Relaxed surfaces of InSbSe (Pnma)

Miller indices refer to the conventional cell with roughly a = 7.6 Å, b = 4.1 Å, c = 11.4 Å. A slab's termination, or an adsorbate's site, needn't be the most stable one. Unless it was free, the lattice is the bulk crystal's, which may come from another functional.

A (001) slab (4 In, 4 Sb and 4 Se atoms), relaxed in r2SCAN+rVV10:
12
Lattice="4.1181 0 0 0 7.7176 0 0 0 23.382" pbc="T T F"
Se 1.03 0.323 7.193
Sb 3.089 3.781 7.786
In 3.089 6.563 7.943
In 1.03 1.158 9.797
Sb 1.03 3.948 9.79
Se 3.089 7.38 10.551
Se 3.089 3.521 12.831
Sb 1.03 0.089 13.592
In 1.03 5.017 13.585
In 3.089 2.705 15.438
Sb 3.089 7.639 15.596
Se 1.03 4.182 16.189
